Relaxed structures from a DFT study of an adlayer of CH3O on Ni(111)

They can include metastable forms and reference structures, such as a clean host or a free molecule. Learned potentials proposed many of the starting structures, and made any amorphous part.

A slab (C5H15Ni64O5, net moment 41.8 μB), relaxed in rev-vdW-DF2 with the first 32 atoms held:
89
Lattice="9.8909 0 0 -4.9455 8.5658 0 0 0 25" pbc="T T F"
Ni 0 0 6
Ni 2.473 0 6
Ni 4.946 0 6
Ni 7.418 0 6
Ni -1.236 2.141 6
Ni 1.236 2.141 6
Ni 3.709 2.141 6
Ni 6.182 2.141 6
Ni -2.473 4.283 6
Ni 0 4.283 6
Ni 2.473 4.283 6
Ni 4.946 4.283 6
Ni -3.709 6.424 6
Ni -1.236 6.424 6
Ni 1.236 6.424 6
Ni 3.709 6.424 6
Ni 0 1.428 8.019
Ni 2.473 1.428 8.019
Ni 4.946 1.428 8.019
Ni 7.418 1.428 8.019
Ni -1.236 3.569 8.019
Ni 1.236 3.569 8.019
Ni 3.709 3.569 8.019
Ni 6.182 3.569 8.019
Ni -2.473 5.71 8.019
Ni 0 5.71 8.019
Ni 2.473 5.71 8.019
Ni 4.946 5.71 8.019
Ni -3.709 7.852 8.019
Ni -1.236 7.852 8.019
Ni 1.236 7.852 8.019
Ni 3.709 7.852 8.019
Ni 3.715 0.722 10.026
Ni 6.176 0.698 10.043
Ni 8.656 0.712 10.006
Ni 2.479 2.851 10.005
Ni 7.423 2.852 10.028
Ni -1.23 5.014 10.028
Ni 1.241 4.981 10.036
Ni 3.71 4.988 10.036
Ni 6.192 4.981 10.028
Ni -0.008 7.128 10.035
Ni 4.953 7.129 10.006
Ni 1.261 0.71 10.052
Ni 0 2.835 10.064
Ni 4.966 2.85 10.089
Ni -2.467 7.124 10.07
Ni 2.497 7.143 10.06
Ni 0.016 0.002 11.967
Ni 4.968 0.009 12.023
Ni -1.188 2.109 12.044
Ni 0.013 4.279 12.027
Ni 2.451 4.292 12.044
Ni 7.416 4.263 12.018
Ni -3.716 6.442 12.024
Ni 1.277 6.419 11.98
Ni 2.431 0.014 12.058
Ni 1.229 2.127 12.082
Ni 6.162 2.142 12.078
Ni 3.728 2.163 12.055
Ni 4.971 4.25 12.066
Ni 3.683 6.442 12.071
Ni 2.488 8.518 12.064
Ni -1.215 6.398 12.183
O 7.424 1.402 13.394
O 2.48 2.864 13.435
O 4.946 5.724 13.392
O -1.218 7.985 13.413
O -1.217 4.799 13.459
C 7.36 1.263 14.809
C 4.91 5.848 14.808
C -1.135 8.054 14.829
C 2.45 2.906 14.855
C -1.025 4.612 14.852
H 3.944 0.535 15.144
H 6.631 0.48 15.074
H -0.867 3.544 15.07
H 5.121 6.892 15.093
H 8.353 0.977 15.196
H 2.026 1.966 15.249
H 3.474 3.037 15.245
H 1.826 3.749 15.191
H -0.137 5.176 15.187
H 3.912 5.567 15.182
H -0.273 7.463 15.182
H 7.048 2.218 15.264
H 5.668 5.184 15.257
H -2.06 7.653 15.278
H -1.908 4.972 15.408

A slab (C5H15Ni64O5, net moment 41.6 μB), relaxed in rev-vdW-DF2 with the first 32 atoms held:
89
Lattice="9.8909 0 0 -4.9455 8.5658 0 0 0 25" pbc="T T F"
Ni 0 0 6
Ni 2.473 0 6
Ni 4.946 0 6
Ni 7.418 0 6
Ni -1.236 2.141 6
Ni 1.236 2.141 6
Ni 3.709 2.141 6
Ni 6.182 2.141 6
Ni -2.473 4.283 6
Ni 0 4.283 6
Ni 2.473 4.283 6
Ni 4.946 4.283 6
Ni -3.709 6.424 6
Ni -1.236 6.424 6
Ni 1.236 6.424 6
Ni 3.709 6.424 6
Ni 0 1.428 8.019
Ni 2.473 1.428 8.019
Ni 4.946 1.428 8.019
Ni 7.418 1.428 8.019
Ni -1.236 3.569 8.019
Ni 1.236 3.569 8.019
Ni 3.709 3.569 8.019
Ni 6.182 3.569 8.019
Ni -2.473 5.71 8.019
Ni 0 5.71 8.019
Ni 2.473 5.71 8.019
Ni 4.946 5.71 8.019
Ni -3.709 7.852 8.019
Ni -1.236 7.852 8.019
Ni 1.236 7.852 8.019
Ni 3.709 7.852 8.019
Ni 1.237 0.715 10.043
Ni 3.731 0.705 10.028
Ni 6.189 0.716 10.003
Ni 8.647 0.702 10.04
Ni 0.026 2.835 10.047
Ni 4.938 2.859 10.04
Ni -1.233 4.993 10.008
Ni 3.713 4.994 10.002
Ni 6.181 4.995 10.036
Ni -0.006 7.122 10.034
Ni 2.488 7.13 10.03
Ni -2.473 7.155 10.037
Ni 2.455 2.846 10.074
Ni 7.445 2.869 10.053
Ni 1.252 5.005 10.053
Ni 4.961 7.147 10.089
Ni 7.425 0.002 12.026
Ni 3.793 2.136 12.028
Ni 6.199 2.161 11.98
Ni 8.61 2.164 12.045
Ni 0.014 4.286 11.976
Ni 4.956 4.256 12.049
Ni -1.216 6.412 12.027
Ni -2.439 8.547 12.031
Ni 0.016 8.565 12.021
Ni 7.427 4.24 12.068
Ni 2.461 4.3 12.06
Ni 1.222 6.381 12.059
Ni 3.735 6.415 12.052
Ni -3.714 6.459 12.068
Ni 4.92 8.524 12.084
Ni 1.236 2.198 12.194
O -0.195 1.375 13.435
O 2.669 1.377 13.409
O 3.731 4.989 13.432
O -2.448 5.691 13.39
O 1.248 7.843 13.392
C -0.509 1.425 14.823
C 2.846 1.353 14.819
C -2.329 5.608 14.805
C 1.216 7.891 14.812
C 3.767 5.016 14.853
H 8.296 1.315 14.969
H 6.072 0.373 15.147
H 3.918 1.268 15.063
H -1.347 5.178 15.067
H 2.31 0.491 15.25
H -0.191 2.397 15.238
H 4.204 4.078 15.234
H 6.766 4.962 15.209
H 2.743 5.124 15.25
H 4.381 5.866 15.195
H -2.415 6.616 15.245
H 0.353 7.315 15.185
H 2.145 7.463 15.221
H 2.448 2.281 15.261
H 0.012 0.611 15.354

A slab (C5H15Ni64O5, net moment 41.6 μB), relaxed in rev-vdW-DF2 with the first 32 atoms held:
89
Lattice="9.8909 0 0 -4.9455 8.5658 0 0 0 25" pbc="T T F"
Ni 0 0 6
Ni 2.473 0 6
Ni 4.946 0 6
Ni 7.418 0 6
Ni -1.236 2.141 6
Ni 1.236 2.141 6
Ni 3.709 2.141 6
Ni 6.182 2.141 6
Ni -2.473 4.283 6
Ni 0 4.283 6
Ni 2.473 4.283 6
Ni 4.946 4.283 6
Ni -3.709 6.424 6
Ni -1.236 6.424 6
Ni 1.236 6.424 6
Ni 3.709 6.424 6
Ni 0 1.428 8.019
Ni 2.473 1.428 8.019
Ni 4.946 1.428 8.019
Ni 7.418 1.428 8.019
Ni -1.236 3.569 8.019
Ni 1.236 3.569 8.019
Ni 3.709 3.569 8.019
Ni 6.182 3.569 8.019
Ni -2.473 5.71 8.019
Ni 0 5.71 8.019
Ni 2.473 5.71 8.019
Ni 4.946 5.71 8.019
Ni -3.709 7.852 8.019
Ni -1.236 7.852 8.019
Ni 1.236 7.852 8.019
Ni 3.709 7.852 8.019
Ni 3.712 0.707 10.005
Ni 8.647 0.718 10.037
Ni -0.002 2.849 10.037
Ni 2.472 2.857 10.005
Ni 7.42 2.854 10.005
Ni 1.233 5.005 10.028
Ni 6.197 4.989 10.027
Ni -2.484 7.129 10.044
Ni 0.002 7.134 10.028
Ni 2.495 7.125 10.028
Ni 4.936 7.127 10.035
Ni 1.258 0.722 10.06
Ni 6.169 0.712 10.064
Ni 4.96 2.867 10.052
Ni -1.224 5.005 10.089
Ni 3.706 4.998 10.07
Ni 0.021 0.024 11.98
Ni 4.947 0.042 12.046
Ni 3.725 2.138 11.968
Ni 8.658 2.105 12.049
Ni 2.494 4.253 12.023
Ni -3.685 6.425 12.024
Ni 1.223 6.42 12.018
Ni 2.484 8.563 12.027
Ni 2.445 0.021 12.064
Ni 1.245 2.094 12.073
Ni 6.171 2.127 12.079
Ni 4.945 4.225 12.056
Ni -2.439 4.272 12.055
Ni -0.008 4.304 12.066
Ni -1.239 6.39 12.079
Ni 3.702 6.439 12.181
O 7.43 2.838 13.436
O 1.253 3.55 13.39
O 5.075 5.642 13.413
O -1.252 7.854 13.395
O 2.318 7.234 13.459
C 1.321 3.461 14.807
C 5.164 5.684 14.83
C -1.418 7.885 14.809
C 7.431 2.786 14.857
C 2.239 7.494 14.851
H 2.326 3.118 15.109
H -2.461 7.64 15.066
H 1.393 8.168 15.059
H 3.765 0.328 15.187
H 7.846 1.823 15.196
H 0.57 2.742 15.173
H 6.4 2.886 15.236
H 6.133 5.271 15.154
H 5.088 6.728 15.178
H 3.169 7.977 15.197
H -1.841 3.607 15.259
H 1.123 4.452 15.251
H 4.347 5.09 15.275
H -0.747 7.146 15.279
H 2.098 6.55 15.406

A slab (C5H15Ni64O5, net moment 41.3 μB), relaxed in rev-vdW-DF2 with the first 32 atoms held:
89
Lattice="9.8909 0 0 -4.9455 8.5658 0 0 0 25" pbc="T T F"
Ni 0 0 6
Ni 2.473 0 6
Ni 4.946 0 6
Ni 7.418 0 6
Ni -1.236 2.141 6
Ni 1.236 2.141 6
Ni 3.709 2.141 6
Ni 6.182 2.141 6
Ni -2.473 4.283 6
Ni 0 4.283 6
Ni 2.473 4.283 6
Ni 4.946 4.283 6
Ni -3.709 6.424 6
Ni -1.236 6.424 6
Ni 1.236 6.424 6
Ni 3.709 6.424 6
Ni 0 1.428 8.019
Ni 2.473 1.428 8.019
Ni 4.946 1.428 8.019
Ni 7.418 1.428 8.019
Ni -1.236 3.569 8.019
Ni 1.236 3.569 8.019
Ni 3.709 3.569 8.019
Ni 6.182 3.569 8.019
Ni -2.473 5.71 8.019
Ni 0 5.71 8.019
Ni 2.473 5.71 8.019
Ni 4.946 5.71 8.019
Ni -3.709 7.852 8.019
Ni -1.236 7.852 8.019
Ni 1.236 7.852 8.019
Ni 3.709 7.852 8.019
Ni 1.267 0.701 10.045
Ni 3.706 0.719 10.045
Ni 6.161 0.709 10.04
Ni 8.66 0.711 10.006
Ni 7.418 2.841 10.011
Ni 2.481 2.87 10.04
Ni -1.23 5.016 10.015
Ni 1.241 4.993 10.002
Ni 3.724 4.989 10.029
Ni 6.182 4.997 10.017
Ni 0.012 7.131 10.032
Ni 4.944 7.121 10.044
Ni 2.48 7.154 10.033
Ni 0.002 2.826 10.053
Ni 4.952 2.852 10.11
Ni -2.485 7.154 10.1
Ni -2.426 4.266 11.945
Ni 1.2 2.168 12.039
Ni -0.016 4.259 11.978
Ni 2.473 4.278 12.026
Ni 1.228 6.414 12.021
Ni 3.717 6.471 12.032
Ni 0.028 8.554 12.029
Ni 2.489 8.561 12.025
Ni 4.953 8.551 11.966
Ni 6.162 2.147 12.088
Ni -1.191 2.151 12.07
Ni 3.742 2.199 12.09
Ni 5.011 4.266 12.11
Ni -1.215 6.337 12.053
Ni 6.171 6.386 12.115
Ni -2.526 8.531 12.199
O 7.456 1.407 13.395
O 2.424 1.629 13.433
O 2.465 5.711 13.372
O -1.088 7.715 13.404
O 5.467 5.382 13.641
H -2.619 4.647 14.447
C 6.239 4.929 14.743
C 7.578 1.324 14.811
C 2.211 1.902 14.816
C 2.505 5.744 14.792
C -0.959 7.606 14.817
H 1.684 2.862 14.935
H 8.459 0.712 15.068
H 3.423 5.248 15.141
H -0.263 6.789 15.068
H 2.505 6.791 15.138
H 6.672 0.858 15.234
H 7.702 2.334 15.233
H 5.755 4.046 15.2
H 1.62 5.226 15.201
H -0.571 8.552 15.229
H 1.596 1.1 15.259
H 3.18 1.955 15.339
H -1.943 7.392 15.265
H 6.302 5.733 15.499

A slab (C6H18Ni64O6, net moment 41.8 μB), relaxed in rev-vdW-DF2 with the first 32 atoms held:
94
Lattice="9.8909 0 0 -4.9455 8.5658 0 0 0 25" pbc="T T F"
Ni 0 0 6
Ni 2.473 0 6
Ni 4.946 0 6
Ni 7.418 0 6
Ni -1.236 2.141 6
Ni 1.236 2.141 6
Ni 3.709 2.141 6
Ni 6.182 2.141 6
Ni -2.473 4.283 6
Ni 0 4.283 6
Ni 2.473 4.283 6
Ni 4.946 4.283 6
Ni -3.709 6.424 6
Ni -1.236 6.424 6
Ni 1.236 6.424 6
Ni 3.709 6.424 6
Ni 0 1.428 8.019
Ni 2.473 1.428 8.019
Ni 4.946 1.428 8.019
Ni 7.418 1.428 8.019
Ni -1.236 3.569 8.019
Ni 1.236 3.569 8.019
Ni 3.709 3.569 8.019
Ni 6.182 3.569 8.019
Ni -2.473 5.71 8.019
Ni 0 5.71 8.019
Ni 2.473 5.71 8.019
Ni 4.946 5.71 8.019
Ni -3.709 7.852 8.019
Ni -1.236 7.852 8.019
Ni 1.236 7.852 8.019
Ni 3.709 7.852 8.019
Ni 3.73 0.694 10.04
Ni 8.645 0.708 10.022
Ni 7.444 2.842 10.045
Ni 0.002 2.856 10.031
Ni 2.477 2.851 9.994
Ni 4.962 2.874 10.034
Ni 1.234 5.014 10.032
Ni 3.719 4.976 10.046
Ni 6.197 4.988 10.034
Ni -2.485 7.122 10.036
Ni -0.007 7.137 10.039
Ni 2.487 7.124 10.015
Ni 4.951 7.156 10.025
Ni 1.253 0.72 10.064
Ni 6.156 0.717 10.066
Ni -1.23 4.992 10.098
Ni 2.442 0.014 12.037
Ni 1.296 2.128 12.029
Ni 3.72 2.143 11.957
Ni 6.193 2.137 12.046
Ni 2.486 4.274 12.012
Ni -3.709 6.435 12.025
Ni 1.25 6.404 12.028
Ni 3.691 6.429 12.003
Ni 2.489 8.557 11.978
Ni 0.001 0.018 12.058
Ni -1.187 2.106 12.072
Ni -2.408 4.245 12.089
Ni -0.007 4.31 12.074
Ni 4.91 4.252 12.095
Ni -1.271 6.369 12.074
Ni 4.937 0.053 12.188
O 1.263 3.657 13.41
O 4.898 5.805 13.392
O -1.433 7.771 13.428
O 1.409 7.809 13.416
O 6.461 3.384 13.504
O 9.188 0.917 13.637
H 1.138 1.328 14.568
C 0.097 1.039 14.802
H 7.54 2.176 14.815
C 6.861 3.041 14.825
C 1.364 4.026 14.782
C 4.79 5.695 14.805
C -1.704 7.693 14.821
C 1.602 7.968 14.817
H 1.711 5.067 14.862
H -2.749 7.388 14.985
H 2.667 8.146 15.027
H 4.183 4.813 15.066
H 5.967 0.267 15.177
H 5.791 5.58 15.249
H 4.311 6.597 15.218
H 0.127 0.07 15.334
H 3.402 0.115 15.288
H 2.084 3.364 15.294
H 0.378 3.936 15.269
H 7.377 3.899 15.291
H -1.036 6.953 15.291
H 5.966 2.793 15.424
H 1.262 7.066 15.351
H -0.335 1.792 15.485

A slab (C6H18Ni64O6, net moment 42 μB), relaxed in rev-vdW-DF2 with the first 32 atoms held:
94
Lattice="9.8909 0 0 -4.9455 8.5658 0 0 0 25" pbc="T T F"
Ni 0 0 6
Ni 2.473 0 6
Ni 4.946 0 6
Ni 7.418 0 6
Ni -1.236 2.141 6
Ni 1.236 2.141 6
Ni 3.709 2.141 6
Ni 6.182 2.141 6
Ni -2.473 4.283 6
Ni 0 4.283 6
Ni 2.473 4.283 6
Ni 4.946 4.283 6
Ni -3.709 6.424 6
Ni -1.236 6.424 6
Ni 1.236 6.424 6
Ni 3.709 6.424 6
Ni 0 1.428 8.019
Ni 2.473 1.428 8.019
Ni 4.946 1.428 8.019
Ni 7.418 1.428 8.019
Ni -1.236 3.569 8.019
Ni 1.236 3.569 8.019
Ni 3.709 3.569 8.019
Ni 6.182 3.569 8.019
Ni -2.473 5.71 8.019
Ni 0 5.71 8.019
Ni 2.473 5.71 8.019
Ni 4.946 5.71 8.019
Ni -3.709 7.852 8.019
Ni -1.236 7.852 8.019
Ni 1.236 7.852 8.019
Ni 3.709 7.852 8.019
Ni 3.716 0.71 9.998
Ni 2.45 2.844 10.033
Ni 7.444 2.838 10.039
Ni 4.96 2.863 10.04
Ni 1.234 5.016 10.033
Ni 3.704 4.978 10.019
Ni 6.198 4.984 10.018
Ni -2.483 7.122 10.031
Ni 0.006 7.135 10.031
Ni 2.493 7.13 10.024
Ni 4.953 7.15 10.017
Ni 1.256 0.727 10.056
Ni 6.175 0.713 10.068
Ni 8.648 0.721 10.06
Ni -0.005 2.851 10.068
Ni -1.225 5.002 10.082
Ni 4.944 0.045 12.039
Ni 3.729 2.141 11.969
Ni 4.929 4.234 12.036
Ni -2.436 4.286 12.038
Ni 2.493 4.28 12.01
Ni -3.683 6.407 12.024
Ni 3.733 6.399 11.992
Ni 4.971 8.505 12.003
Ni -2.456 8.56 12.018
Ni 1.307 2.111 12.136
Ni 6.154 2.13 12.068
Ni 0.011 4.355 12.066
Ni -1.238 6.399 12.066
Ni 1.256 6.46 12.067
Ni 2.47 8.522 12.053
Ni 8.627 2.127 12.17
O 0.038 1.239 13.421
O 4.966 5.68 13.391
O -1.298 7.808 13.416
O 7.26 2.951 13.466
O 1.277 3.836 13.458
O 2.092 7.418 13.62
H 5.818 0.233 14.628
C 0.187 1.178 14.832
C 1.421 4.281 14.801
H 1.838 5.299 14.824
C 4.802 5.777 14.801
C -1.644 7.68 14.791
C 1.612 8.001 14.819
C 7.086 3.086 14.869
H -2.714 7.441 14.885
H 1.252 1.079 15.093
H 6.031 3.31 15.094
H 4.28 6.714 15.05
H 9.529 0.311 15.233
H -2.17 3.908 15.247
H 4.201 4.928 15.165
H 3.512 0.062 15.317
H -0.206 2.097 15.292
H 2.099 3.598 15.344
H 0.438 4.283 15.303
H 5.786 5.758 15.298
H -1.054 6.871 15.253
H 7.364 2.149 15.377
H 2.457 8.441 15.38
H 1.144 7.232 15.46

A slab (C6H18Ni64O6, net moment 41.7 μB), relaxed in rev-vdW-DF2 with the first 32 atoms held:
94
Lattice="9.8909 0 0 -4.9455 8.5658 0 0 0 25" pbc="T T F"
Ni 0 0 6
Ni 2.473 0 6
Ni 4.946 0 6
Ni 7.418 0 6
Ni -1.236 2.141 6
Ni 1.236 2.141 6
Ni 3.709 2.141 6
Ni 6.182 2.141 6
Ni -2.473 4.283 6
Ni 0 4.283 6
Ni 2.473 4.283 6
Ni 4.946 4.283 6
Ni -3.709 6.424 6
Ni -1.236 6.424 6
Ni 1.236 6.424 6
Ni 3.709 6.424 6
Ni 0 1.428 8.019
Ni 2.473 1.428 8.019
Ni 4.946 1.428 8.019
Ni 7.418 1.428 8.019
Ni -1.236 3.569 8.019
Ni 1.236 3.569 8.019
Ni 3.709 3.569 8.019
Ni 6.182 3.569 8.019
Ni -2.473 5.71 8.019
Ni 0 5.71 8.019
Ni 2.473 5.71 8.019
Ni 4.946 5.71 8.019
Ni -3.709 7.852 8.019
Ni -1.236 7.852 8.019
Ni 1.236 7.852 8.019
Ni 3.709 7.852 8.019
Ni 1.242 0.714 10.047
Ni 3.722 0.704 10.031
Ni 6.186 0.731 10.024
Ni 8.651 0.701 10.026
Ni 4.93 2.845 10.025
Ni 7.439 2.848 10.026
Ni -1.247 4.989 10.029
Ni 1.237 5.004 10.05
Ni 3.724 4.987 10.045
Ni 6.187 4.998 10.006
Ni -0.001 7.13 10.024
Ni 2.481 7.126 10.013
Ni 0.028 2.858 10.063
Ni 2.451 2.865 10.076
Ni 4.932 7.145 10.067
Ni -2.453 7.153 10.063
Ni 4.947 0.009 12.023
Ni 3.734 2.139 12.013
Ni 6.192 2.123 12.024
Ni 8.63 2.131 12.009
Ni 4.96 4.285 12.017
Ni 7.411 4.285 12.017
Ni -3.703 6.449 11.987
Ni 1.232 6.426 12.005
Ni 2.486 8.556 12.001
Ni 0.002 4.294 12.055
Ni 2.493 4.297 12.081
Ni -1.265 6.408 12.085
Ni 3.764 6.393 12.106
Ni -2.435 8.512 12.081
Ni 4.935 8.501 12.069
Ni 1.244 2.195 12.159
O -0.13 1.375 13.396
O 6.198 3.531 13.411
O 1.255 7.958 13.399
O 2.732 1.326 13.461
O -0.888 5.156 13.548
O 2.852 5.481 13.591
H 3.963 4.092 14.694
C 3.179 1.241 14.811
C -0.117 1.347 14.818
C 6.53 3.627 14.791
C 3.421 5.041 14.818
C -0.38 5.402 14.848
H 0.679 5.697 14.809
C 1.5 8.224 14.774
H 6.625 0.736 14.921
H 4.276 1.316 14.859
H 7.529 3.197 14.962
H 6.54 4.685 15.1
H 2.388 7.659 15.102
H 2.87 0.276 15.249
H 0.531 0.528 15.166
H 8.756 1.181 15.202
H 0.266 2.305 15.206
H 4.124 5.801 15.205
H -0.966 6.205 15.331
H 2.739 2.063 15.4
H 5.79 3.079 15.4
H 0.633 7.921 15.382
H -0.472 4.487 15.462
H 2.615 4.891 15.562

A slab (C6H18Ni64O6, net moment 41.7 μB), relaxed in rev-vdW-DF2 with the first 32 atoms held:
94
Lattice="9.8909 0 0 -4.9455 8.5658 0 0 0 25" pbc="T T F"
Ni 0 0 6
Ni 2.473 0 6
Ni 4.946 0 6
Ni 7.418 0 6
Ni -1.236 2.141 6
Ni 1.236 2.141 6
Ni 3.709 2.141 6
Ni 6.182 2.141 6
Ni -2.473 4.283 6
Ni 0 4.283 6
Ni 2.473 4.283 6
Ni 4.946 4.283 6
Ni -3.709 6.424 6
Ni -1.236 6.424 6
Ni 1.236 6.424 6
Ni 3.709 6.424 6
Ni 0 1.428 8.019
Ni 2.473 1.428 8.019
Ni 4.946 1.428 8.019
Ni 7.418 1.428 8.019
Ni -1.236 3.569 8.019
Ni 1.236 3.569 8.019
Ni 3.709 3.569 8.019
Ni 6.182 3.569 8.019
Ni -2.473 5.71 8.019
Ni 0 5.71 8.019
Ni 2.473 5.71 8.019
Ni 4.946 5.71 8.019
Ni -3.709 7.852 8.019
Ni -1.236 7.852 8.019
Ni 1.236 7.852 8.019
Ni 3.709 7.852 8.019
Ni 3.712 0.709 10.047
Ni 8.657 0.727 10.029
Ni 0.018 2.84 10.026
Ni 7.42 2.85 10.006
Ni 2.482 2.866 10.026
Ni -1.236 5.014 10.024
Ni 1.224 4.985 10.024
Ni 3.723 4.996 10.014
Ni 6.198 4.989 10.044
Ni 0.014 7.133 10.03
Ni 2.48 7.144 10.024
Ni 1.25 0.688 10.066
Ni 6.179 0.69 10.064
Ni 4.933 2.864 10.066
Ni 4.94 7.134 10.05
Ni -2.492 7.153 10.077
Ni 6.163 2.125 11.987
Ni 8.65 2.147 12.017
Ni 1.234 2.169 12.009
Ni 0.021 4.283 12.023
Ni 2.486 4.278 12.003
Ni 7.423 4.268 12.016
Ni -1.223 6.401 12.009
Ni 1.228 6.421 12.021
Ni 3.705 6.43 12.005
Ni 7.418 0.034 12.087
Ni 3.76 2.185 12.066
Ni 4.999 4.253 12.104
Ni 6.179 6.398 12.082
Ni 0.066 8.562 12.08
Ni 4.938 8.56 12.055
Ni -2.514 8.531 12.171
O 2.455 1.579 13.399
O -1.196 3.575 13.412
O 2.384 5.648 13.397
O 8.695 0.335 13.548
O -1.037 7.684 13.45
O 5.326 5.495 13.59
H -2.817 5.201 14.703
C 2.495 1.62 14.82
C -1.11 3.24 14.791
C 5.98 5.209 14.82
C 2.253 5.34 14.778
H 4.065 7.273 14.81
C -0.783 7.351 14.812
C 3.807 8.341 14.849
H 1.411 4.644 14.929
H -0.308 6.361 14.883
H -0.237 2.591 14.962
H 7.871 2.7 15.101
H 3.183 4.869 15.137
H 1.852 0.825 15.234
H 3.529 1.47 15.167
H 2.139 2.597 15.18
H 5.658 4.222 15.2
H -0.11 8.101 15.261
H 2.829 8.465 15.35
H 9.518 0.304 15.446
H -1.007 4.155 15.4
H 2.063 6.256 15.358
H -1.732 7.334 15.374
H 5.713 5.982 15.565

A slab (C7H21Ni64O7, net moment 42.3 μB), relaxed in rev-vdW-DF2 with the first 32 atoms held:
99
Lattice="9.8909 0 0 -4.9455 8.5658 0 0 0 25" pbc="T T F"
Ni 0 0 6
Ni 2.473 0 6
Ni 4.946 0 6
Ni 7.418 0 6
Ni -1.236 2.141 6
Ni 1.236 2.141 6
Ni 3.709 2.141 6
Ni 6.182 2.141 6
Ni -2.473 4.283 6
Ni 0 4.283 6
Ni 2.473 4.283 6
Ni 4.946 4.283 6
Ni -3.709 6.424 6
Ni -1.236 6.424 6
Ni 1.236 6.424 6
Ni 3.709 6.424 6
Ni 0 1.428 8.019
Ni 2.473 1.428 8.019
Ni 4.946 1.428 8.019
Ni 7.418 1.428 8.019
Ni -1.236 3.569 8.019
Ni 1.236 3.569 8.019
Ni 3.709 3.569 8.019
Ni 6.182 3.569 8.019
Ni -2.473 5.71 8.019
Ni 0 5.71 8.019
Ni 2.473 5.71 8.019
Ni 4.946 5.71 8.019
Ni -3.709 7.852 8.019
Ni -1.236 7.852 8.019
Ni 1.236 7.852 8.019
Ni 3.709 7.852 8.019
Ni 3.731 0.697 10.021
Ni 6.198 0.73 10.02
Ni 7.44 2.849 10.012
Ni 4.937 2.851 10.012
Ni -1.248 4.989 10.034
Ni 1.231 4.992 10.008
Ni 3.728 4.985 10.017
Ni 6.184 5.024 10.024
Ni 0.018 7.135 10.044
Ni 2.48 7.139 10.024
Ni 1.235 0.708 10.066
Ni 8.676 0.687 10.073
Ni 2.452 2.845 10.056
Ni 0.03 2.861 10.072
Ni -2.45 7.145 10.057
Ni 4.941 7.154 10.084
Ni 7.399 0.001 12.048
Ni 3.746 2.149 11.995
Ni 6.184 2.159 11.991
Ni 8.617 2.163 11.986
Ni 2.474 4.267 11.986
Ni 4.935 4.283 12.014
Ni 7.408 4.295 12.009
Ni 1.249 6.409 12.004
Ni 3.719 6.388 12.034
Ni -2.385 8.541 12.02
Ni -0.047 4.298 12.082
Ni -3.686 6.436 12.053
Ni -1.226 6.416 12.059
Ni 0.047 8.553 12.056
Ni 1.226 2.196 12.191
Ni 4.899 8.481 12.272
O 2.679 1.367 13.403
O -0.214 1.549 13.448
O 6.129 3.562 13.414
O 2.525 5.573 13.427
O 6.209 0.273 13.583
O -0.419 5.556 13.596
O -4.004 7.416 13.679
H 4.86 5.871 14.644
H -2.072 4.883 14.693
C 2.457 5.004 14.732
C 2.896 1.098 14.783
C -0.424 1.744 14.839
C 5.952 3.229 14.788
H 1.495 4.479 14.849
C -1.16 5.485 14.808
C 5.303 6.856 14.843
H 0.781 7.226 14.821
C 1.352 8.166 14.83
H 3.936 0.779 14.939
H 5.023 2.655 14.913
H 3.277 4.282 14.874
H 2.225 0.286 15.1
H 8.469 1.37 15.119
H 6.796 2.615 15.135
H -0.362 2.817 15.078
H -1.453 6.501 15.126
H 2.405 7.932 15.062
H 4.51 7.516 15.238
H 0.336 1.2 15.418
H 2.694 2.004 15.38
H 5.897 4.144 15.4
H 2.535 5.79 15.501
H 5.907 0.257 15.632
H -0.531 5.04 15.603
H -3.811 6.744 15.624

A slab (C7H21Ni64O7, net moment 42.2 μB), relaxed in rev-vdW-DF2 with the first 32 atoms held:
99
Lattice="9.8909 0 0 -4.9455 8.5658 0 0 0 25" pbc="T T F"
Ni 0 0 6
Ni 2.473 0 6
Ni 4.946 0 6
Ni 7.418 0 6
Ni -1.236 2.141 6
Ni 1.236 2.141 6
Ni 3.709 2.141 6
Ni 6.182 2.141 6
Ni -2.473 4.283 6
Ni 0 4.283 6
Ni 2.473 4.283 6
Ni 4.946 4.283 6
Ni -3.709 6.424 6
Ni -1.236 6.424 6
Ni 1.236 6.424 6
Ni 3.709 6.424 6
Ni 0 1.428 8.019
Ni 2.473 1.428 8.019
Ni 4.946 1.428 8.019
Ni 7.418 1.428 8.019
Ni -1.236 3.569 8.019
Ni 1.236 3.569 8.019
Ni 3.709 3.569 8.019
Ni 6.182 3.569 8.019
Ni -2.473 5.71 8.019
Ni 0 5.71 8.019
Ni 2.473 5.71 8.019
Ni 4.946 5.71 8.019
Ni -3.709 7.852 8.019
Ni -1.236 7.852 8.019
Ni 1.236 7.852 8.019
Ni 3.709 7.852 8.019
Ni 6.19 0.73 10.015
Ni 4.929 2.836 10.025
Ni 7.438 2.839 10.011
Ni 0.012 2.871 10.014
Ni -1.257 4.993 10.012
Ni 1.243 5.016 10.043
Ni 3.729 4.983 10.029
Ni 6.183 5.011 10.01
Ni 0.013 7.136 10.031
Ni 2.465 7.117 10.048
Ni 1.247 0.705 10.059
Ni 3.704 0.691 10.084
Ni 8.678 0.687 10.053
Ni 2.465 2.86 10.054
Ni -2.458 7.163 10.066
Ni 4.928 7.151 10.071
Ni 4.989 0.035 12.028
Ni 7.447 0.014 11.984
Ni 6.206 2.133 12.012
Ni -1.242 2.156 12.001
Ni 1.232 2.197 12.013
Ni -0.015 4.261 12
Ni 2.506 4.267 12.042
Ni 4.957 4.257 12.008
Ni 7.422 4.268 11.997
Ni -1.258 6.411 12.005
Ni 6.196 6.365 11.992
Ni 3.709 2.143 12.059
Ni 1.241 6.428 12.144
Ni 3.734 6.364 12.073
Ni 4.918 8.514 12.182
Ni -2.368 8.565 12.275
O -0.031 1.633 13.421
O 6.251 3.535 13.417
O -0.176 5.61 13.4
O -3.703 7.593 13.454
O 1.396 8.07 13.477
O 2.843 5.411 13.579
O 3.018 1.375 13.686
H 4.85 1.111 14.661
H 4.243 4.386 14.747
C 0.113 2.014 14.782
C 6.563 3.52 14.805
C 3.241 4.834 14.811
C -0.257 5.747 14.808
C -3.803 7.334 14.845
H 2.924 7.704 14.825
C 1.977 8.263 14.761
H 7.133 0.766 14.932
C 3.77 1.145 14.863
H -0.101 3.087 14.899
H 7.551 3.063 14.961
H 1.15 1.829 15.102
H 2.53 4.039 15.1
H -0.479 6.794 15.064
H 5.154 6.789 15.059
H 6.577 4.55 15.198
H -1.06 5.106 15.208
H -2.948 6.721 15.174
H 3.476 0.187 15.33
H 0.701 5.459 15.269
H -0.58 1.432 15.415
H 5.81 2.94 15.362
H -3.8 8.278 15.41
H 3.568 1.954 15.592
H 3.243 5.607 15.604
H 1.295 7.905 15.553
